Relaxed structures from a DFT study of CH2C adsorbed on Si-terminated PtSi(011) (axes b < a < c)

They can include metastable forms and reference structures, such as a clean host or a free molecule. Learned potentials proposed many of the starting structures, and made any amorphous part.

A slab (C2H2Pt48Si48), relaxed in rev-vdW-DF2 with the first 48 atoms held:
100
Lattice="13.2958 0 0 -5.9615 11.8844 0 0 0 25" pbc="T T F"
Si 6.135 1.099 6
Si 12.101 1.52 6
Si 1.321 4.07 6
Si 7.286 4.491 6
Si -3.494 7.041 6
Si 2.472 7.462 6
Si 4.988 10.012 6
Si -2.342 10.433 6
Pt 3.877 0.831 6.859
Pt 8.06 2.352 6.859
Pt -0.938 3.802 6.859
Pt 3.245 5.323 6.859
Pt 7.544 6.773 6.859
Pt -1.569 8.294 6.859
Pt 2.729 9.744 6.859
Pt 6.912 11.265 6.859
Pt 10.164 0.376 7.21
Pt 1.167 1.826 7.21
Pt 5.35 3.347 7.21
Pt 9.648 4.797 7.21
Pt 0.535 6.318 7.21
Pt 4.834 7.768 7.21
Pt -4.279 9.289 7.21
Pt 0.019 10.739 7.21
Si 7.906 0.108 8.069
Si 10.422 2.658 8.069
Si 3.091 3.079 8.069
Si 5.607 5.629 8.069
Si -1.723 6.051 8.069
Si 0.793 8.601 8.069
Si 6.758 9.022 8.069
Si -4.021 11.572 8.069
Si 4.608 0.151 9.099
Si 7.124 2.701 9.099
Si -0.206 3.122 9.099
Si 2.31 5.672 9.099
Si 8.275 6.093 9.099
Si -2.505 8.643 9.099
Si 3.461 9.065 9.099
Si 5.977 11.615 9.099
Pt 0.567 0.984 9.958
Pt 4.866 2.433 9.958
Pt 9.049 3.955 9.958
Pt 0.051 5.405 9.958
Pt 4.234 6.926 9.958
Pt 8.533 8.376 9.958
Pt -0.58 9.897 9.958
Pt 3.719 11.347 9.958
Pt 6.963 0.457 10.235
Pt 1.571 7.952 10.228
Pt 11.173 1.967 10.27
Pt 2.132 3.427 10.263
Pt 6.364 4.943 10.267
Pt -2.685 6.4 10.27
Pt 5.804 9.383 10.268
Pt -3.266 10.878 10.257
Si -0.741 7.658 11.03
Si 2.843 1.284 11.113
Si 8.934 1.637 11.118
Si 4.132 4.608 11.107
Si 6.516 7.243 11.129
Si 7.797 10.555 11.115
Si -1.98 4.256 11.157
Si 1.671 10.214 11.214
Si -0.47 1.202 12.296
Si 5.524 1.688 12.279
Si 8.085 4.213 12.298
Si 0.723 4.479 12.269
Si 3.242 7.16 12.258
Si 9.207 7.561 12.287
Si 4.295 10.496 12.334
Si -1.512 10.12 12.413
Pt 0.892 6.798 12.684
Pt 10.503 0.935 13.047
Pt -3.904 9.884 13.014
Pt 0.383 11.455 12.982
Pt 1.53 2.363 13.07
Pt 5.752 3.96 13.067
Pt 10.057 5.376 13.118
Pt 5.184 8.349 13.052
Pt 3.565 0.424 13.195
Pt 7.863 1.958 13.216
Pt 3.035 4.821 13.179
Pt 7.259 6.372 13.21
Pt -1.78 7.854 13.154
Pt 6.654 10.783 13.183
Pt -1.229 3.39 13.281
Pt 2.282 9.305 13.347
Si -0.934 5.769 14.136
Si 2.55 11.611 14.112
Si 1.279 0.112 14.16
Si 3.834 2.693 14.163
Si 9.786 3.138 14.19
Si 4.949 6.1 14.153
Si 7.485 8.657 14.15
Si 0.302 8.141 14.559
C -0.131 6.609 15.649
C 0.052 6.259 16.929
H -0.266 5.286 17.315
H 0.534 6.931 17.645

A slab (C2H2Pt48Si48), relaxed in rev-vdW-DF2 with the first 48 atoms held:
100
Lattice="13.2958 0 0 -5.9615 11.8844 0 0 0 25" pbc="T T F"
Si 6.135 1.099 6
Si 12.101 1.52 6
Si 1.321 4.07 6
Si 7.286 4.491 6
Si -3.494 7.041 6
Si 2.472 7.462 6
Si 4.988 10.012 6
Si -2.342 10.433 6
Pt 3.877 0.831 6.859
Pt 8.06 2.352 6.859
Pt -0.938 3.802 6.859
Pt 3.245 5.323 6.859
Pt 7.544 6.773 6.859
Pt -1.569 8.294 6.859
Pt 2.729 9.744 6.859
Pt 6.912 11.265 6.859
Pt 10.164 0.376 7.21
Pt 1.167 1.826 7.21
Pt 5.35 3.347 7.21
Pt 9.648 4.797 7.21
Pt 0.535 6.318 7.21
Pt 4.834 7.768 7.21
Pt -4.279 9.289 7.21
Pt 0.019 10.739 7.21
Si 7.906 0.108 8.069
Si 10.422 2.658 8.069
Si 3.091 3.079 8.069
Si 5.607 5.629 8.069
Si -1.723 6.051 8.069
Si 0.793 8.601 8.069
Si 6.758 9.022 8.069
Si -4.021 11.572 8.069
Si 4.608 0.151 9.099
Si 7.124 2.701 9.099
Si -0.206 3.122 9.099
Si 2.31 5.672 9.099
Si 8.275 6.093 9.099
Si -2.505 8.643 9.099
Si 3.461 9.065 9.099
Si 5.977 11.615 9.099
Pt 0.567 0.984 9.958
Pt 4.866 2.433 9.958
Pt 9.049 3.955 9.958
Pt 0.051 5.405 9.958
Pt 4.234 6.926 9.958
Pt 8.533 8.376 9.958
Pt -0.58 9.897 9.958
Pt 3.719 11.347 9.958
Pt 6.942 0.47 10.274
Pt 11.168 1.954 10.34
Pt 2.142 3.444 10.269
Pt 6.362 4.944 10.26
Pt -2.674 6.41 10.255
Pt 1.548 7.913 10.26
Pt 5.803 9.381 10.254
Pt -3.259 10.886 10.267
Si 2.845 1.302 11.126
Si 8.916 1.671 11.105
Si -1.97 4.274 11.143
Si 4.128 4.618 11.117
Si 6.513 7.245 11.118
Si -0.687 7.586 11.117
Si 1.694 10.211 11.107
Si 7.806 10.549 11.1
Si -0.4 1.244 12.277
Si 5.533 1.651 12.269
Si 8.046 4.215 12.286
Si 0.725 4.636 12.299
Si 3.242 7.186 12.287
Si 9.204 7.596 12.292
Si -1.57 10.135 12.292
Si 4.41 10.569 12.257
Pt 1.562 2.445 13.048
Pt 5.718 3.966 13.033
Pt 10.033 5.411 13.039
Pt 0.93 6.957 13.033
Pt 5.208 8.386 13.048
Pt 10.632 0.984 13.116
Pt -3.882 9.9 13.052
Pt 0.37 11.337 13.105
Pt 3.597 0.442 13.209
Pt 7.828 1.919 13.185
Pt -1.212 3.43 13.229
Pt 3.026 4.891 13.2
Pt 7.239 6.383 13.201
Pt -1.786 7.843 13.2
Pt 2.439 9.394 13.212
Pt 6.73 10.804 13.17
Si 2.591 11.675 14.137
Si 1.316 0.178 14.166
Si 3.832 2.737 14.159
Si 9.765 3.155 14.157
Si -0.986 5.717 14.192
Si 4.963 6.127 14.166
Si 7.496 8.664 14.164
Si 0.142 9.066 14.176
C 10.075 0.181 15.056
C 10.749 0.152 16.197
H 11.766 0.545 16.289
H 4.338 11.61 17.1

A slab (C2H2Pt48Si48), relaxed in rev-vdW-DF2 with the first 48 atoms held:
100
Lattice="13.2958 0 0 -5.9615 11.8844 0 0 0 25" pbc="T T F"
Si 6.135 1.099 6
Si 12.101 1.52 6
Si 1.321 4.07 6
Si 7.286 4.491 6
Si -3.494 7.041 6
Si 2.472 7.462 6
Si 4.988 10.012 6
Si -2.342 10.433 6
Pt 3.877 0.831 6.859
Pt 8.06 2.352 6.859
Pt -0.938 3.802 6.859
Pt 3.245 5.323 6.859
Pt 7.544 6.773 6.859
Pt -1.569 8.294 6.859
Pt 2.729 9.744 6.859
Pt 6.912 11.265 6.859
Pt 10.164 0.376 7.21
Pt 1.167 1.826 7.21
Pt 5.35 3.347 7.21
Pt 9.648 4.797 7.21
Pt 0.535 6.318 7.21
Pt 4.834 7.768 7.21
Pt -4.279 9.289 7.21
Pt 0.019 10.739 7.21
Si 7.906 0.108 8.069
Si 10.422 2.658 8.069
Si 3.091 3.079 8.069
Si 5.607 5.629 8.069
Si -1.723 6.051 8.069
Si 0.793 8.601 8.069
Si 6.758 9.022 8.069
Si -4.021 11.572 8.069
Si 4.608 0.151 9.099
Si 7.124 2.701 9.099
Si -0.206 3.122 9.099
Si 2.31 5.672 9.099
Si 8.275 6.093 9.099
Si -2.505 8.643 9.099
Si 3.461 9.065 9.099
Si 5.977 11.615 9.099
Pt 0.567 0.984 9.958
Pt 4.866 2.433 9.958
Pt 9.049 3.955 9.958
Pt 0.051 5.405 9.958
Pt 4.234 6.926 9.958
Pt 8.533 8.376 9.958
Pt -0.58 9.897 9.958
Pt 3.719 11.347 9.958
Pt 6.942 0.463 10.291
Pt 11.171 1.961 10.252
Pt 2.136 3.448 10.255
Pt 6.365 4.943 10.267
Pt -2.68 6.404 10.256
Pt 1.548 7.889 10.268
Pt 5.807 9.388 10.268
Pt -3.27 10.887 10.253
Si 2.838 1.306 11.12
Si 8.943 1.638 11.131
Si -1.959 4.253 11.104
Si 4.135 4.604 11.122
Si 6.514 7.242 11.119
Si -0.713 7.621 11.102
Si 1.721 10.209 11.092
Si 7.796 10.556 11.116
Si -0.406 1.231 12.288
Si 5.531 1.66 12.298
Si 8.055 4.173 12.287
Si 0.746 4.641 12.307
Si 3.259 7.163 12.262
Si 9.196 7.589 12.264
Si -1.601 10.152 12.285
Si 4.412 10.588 12.28
Pt 10.571 1.005 13.037
Pt 5.742 3.96 13.045
Pt 0.938 6.98 13.039
Pt 5.231 8.377 13.035
Pt -3.929 9.921 13.026
Pt 1.549 2.449 13.062
Pt 10.021 5.37 13.059
Pt 0.358 11.357 13.12
Pt 3.567 0.451 13.204
Pt 7.836 1.881 13.214
Pt -1.22 3.405 13.216
Pt 3.048 4.873 13.209
Pt 7.27 6.37 13.195
Pt -1.858 7.864 13.198
Pt 2.483 9.374 13.173
Pt 6.693 10.828 13.2
Si -1.024 5.683 14.071
Si 1.297 0.181 14.188
Si 3.83 2.729 14.187
Si 9.78 3.124 14.166
Si 4.981 6.13 14.159
Si 7.496 8.666 14.154
Si 0.279 9.215 14.181
Si 2.726 11.651 14.188
C -0.345 7.672 14.81
C -0.536 6.508 15.729
H 0.381 6.148 16.216
H -1.365 6.614 16.443

A slab (C2H2Pt48Si48), relaxed in rev-vdW-DF2 with the first 48 atoms held:
100
Lattice="13.2958 0 0 -5.9615 11.8844 0 0 0 25" pbc="T T F"
Si 6.135 1.099 6
Si 12.101 1.52 6
Si 1.321 4.07 6
Si 7.286 4.491 6
Si -3.494 7.041 6
Si 2.472 7.462 6
Si 4.988 10.012 6
Si -2.342 10.433 6
Pt 3.877 0.831 6.859
Pt 8.06 2.352 6.859
Pt -0.938 3.802 6.859
Pt 3.245 5.323 6.859
Pt 7.544 6.773 6.859
Pt -1.569 8.294 6.859
Pt 2.729 9.744 6.859
Pt 6.912 11.265 6.859
Pt 10.164 0.376 7.21
Pt 1.167 1.826 7.21
Pt 5.35 3.347 7.21
Pt 9.648 4.797 7.21
Pt 0.535 6.318 7.21
Pt 4.834 7.768 7.21
Pt -4.279 9.289 7.21
Pt 0.019 10.739 7.21
Si 7.906 0.108 8.069
Si 10.422 2.658 8.069
Si 3.091 3.079 8.069
Si 5.607 5.629 8.069
Si -1.723 6.051 8.069
Si 0.793 8.601 8.069
Si 6.758 9.022 8.069
Si -4.021 11.572 8.069
Si 4.608 0.151 9.099
Si 7.124 2.701 9.099
Si -0.206 3.122 9.099
Si 2.31 5.672 9.099
Si 8.275 6.093 9.099
Si -2.505 8.643 9.099
Si 3.461 9.065 9.099
Si 5.977 11.615 9.099
Pt 0.567 0.984 9.958
Pt 4.866 2.433 9.958
Pt 9.049 3.955 9.958
Pt 0.051 5.405 9.958
Pt 4.234 6.926 9.958
Pt 8.533 8.376 9.958
Pt -0.58 9.897 9.958
Pt 3.719 11.347 9.958
Pt 6.951 0.476 10.266
Pt 11.173 1.968 10.275
Pt 2.138 3.444 10.265
Pt 6.363 4.938 10.266
Pt -2.678 6.412 10.255
Pt 1.545 7.923 10.273
Pt 5.808 9.384 10.254
Pt -3.265 10.881 10.262
Si 2.842 1.3 11.114
Si 8.935 1.651 11.121
Si -1.972 4.273 11.126
Si 4.132 4.608 11.118
Si 6.521 7.24 11.117
Si -0.694 7.583 11.123
Si 1.708 10.218 11.149
Si 7.796 10.553 11.118
Si -0.452 1.219 12.286
Si 5.539 1.647 12.27
Si 8.059 4.214 12.28
Si 0.712 4.598 12.285
Si 3.241 7.141 12.294
Si 9.21 7.596 12.294
Si -1.572 10.146 12.292
Si 4.378 10.534 12.268
Pt 1.539 2.417 13.04
Pt 10.04 5.413 13.043
Pt 0.9 6.895 13.036
Pt 5.24 8.348 13.007
Pt -3.909 9.909 13.042
Pt 0.419 11.357 13.043
Pt 10.499 0.949 13.072
Pt 5.731 3.945 13.053
Pt 3.584 0.434 13.189
Pt 7.844 1.964 13.23
Pt -1.251 3.375 13.2
Pt 3.022 4.853 13.194
Pt 7.259 6.365 13.202
Pt -1.784 7.857 13.207
Pt 6.681 10.819 13.198
Pt 2.458 9.264 13.259
Si 2.62 11.709 14.138
Si 1.294 0.174 14.155
Si 3.82 2.713 14.167
Si 9.783 3.178 14.178
Si -0.995 5.684 14.163
Si 4.97 6.1 14.158
Si 7.488 8.665 14.158
Si 0.156 9.109 14.162
C 2.935 10.258 15.178
C 3.266 9.746 16.353
H 3.373 8.669 16.515
H 3.449 10.394 17.218

A slab (C2H2Pt48Si48), relaxed in rev-vdW-DF2 with the first 48 atoms held:
100
Lattice="13.2958 0 0 -5.9615 11.8844 0 0 0 25" pbc="T T F"
Si 6.135 1.099 6
Si 12.101 1.52 6
Si 1.321 4.07 6
Si 7.286 4.491 6
Si -3.494 7.041 6
Si 2.472 7.462 6
Si 4.988 10.012 6
Si -2.342 10.433 6
Pt 3.877 0.831 6.859
Pt 8.06 2.352 6.859
Pt -0.938 3.802 6.859
Pt 3.245 5.323 6.859
Pt 7.544 6.773 6.859
Pt -1.569 8.294 6.859
Pt 2.729 9.744 6.859
Pt 6.912 11.265 6.859
Pt 10.164 0.376 7.21
Pt 1.167 1.826 7.21
Pt 5.35 3.347 7.21
Pt 9.648 4.797 7.21
Pt 0.535 6.318 7.21
Pt 4.834 7.768 7.21
Pt -4.279 9.289 7.21
Pt 0.019 10.739 7.21
Si 7.906 0.108 8.069
Si 10.422 2.658 8.069
Si 3.091 3.079 8.069
Si 5.607 5.629 8.069
Si -1.723 6.051 8.069
Si 0.793 8.601 8.069
Si 6.758 9.022 8.069
Si -4.021 11.572 8.069
Si 4.608 0.151 9.099
Si 7.124 2.701 9.099
Si -0.206 3.122 9.099
Si 2.31 5.672 9.099
Si 8.275 6.093 9.099
Si -2.505 8.643 9.099
Si 3.461 9.065 9.099
Si 5.977 11.615 9.099
Pt 0.567 0.984 9.958
Pt 4.866 2.433 9.958
Pt 9.049 3.955 9.958
Pt 0.051 5.405 9.958
Pt 4.234 6.926 9.958
Pt 8.533 8.376 9.958
Pt -0.58 9.897 9.958
Pt 3.719 11.347 9.958
Pt 6.951 0.469 10.255
Pt 11.174 1.98 10.273
Pt 2.141 3.442 10.254
Pt 6.364 4.938 10.262
Pt -2.678 6.418 10.267
Pt 1.545 7.91 10.275
Pt 5.805 9.386 10.265
Pt -3.266 10.88 10.266
Si 2.854 1.298 11.117
Si 8.935 1.641 11.123
Si -1.959 4.275 11.149
Si 4.129 4.611 11.118
Si 6.509 7.242 11.114
Si -0.694 7.593 11.121
Si 1.695 10.215 11.126
Si 7.8 10.55 11.118
Si -0.426 1.198 12.294
Si 5.544 1.654 12.294
Si 8.057 4.203 12.292
Si 0.711 4.591 12.267
Si 3.216 7.161 12.286
Si 9.207 7.588 12.27
Si -1.569 10.155 12.28
Si 4.379 10.54 12.285
Pt 10.529 0.953 13.036
Pt 1.574 2.405 13.006
Pt 5.721 3.966 13.042
Pt 10.049 5.414 13.045
Pt 5.207 8.358 13.04
Pt 0.412 11.355 13.043
Pt 0.87 6.891 13.071
Pt -3.897 9.887 13.053
Pt 3.592 0.422 13.202
Pt 7.845 1.915 13.207
Pt 3.014 4.876 13.197
Pt 7.251 6.376 13.188
Pt -1.785 7.906 13.23
Pt 2.416 9.317 13.2
Pt 6.689 10.795 13.194
Pt -1.208 3.322 13.259
Si -1.047 5.766 14.139
Si 1.304 0.158 14.157
Si 3.821 2.722 14.157
Si 9.786 3.166 14.162
Si 4.962 6.116 14.155
Si 7.487 8.655 14.167
Si 0.154 9.12 14.178
Si 2.673 11.626 14.163
C -0.724 4.314 15.175
C -0.377 3.802 16.345
H -0.262 2.725 16.503
H -0.188 4.449 17.209
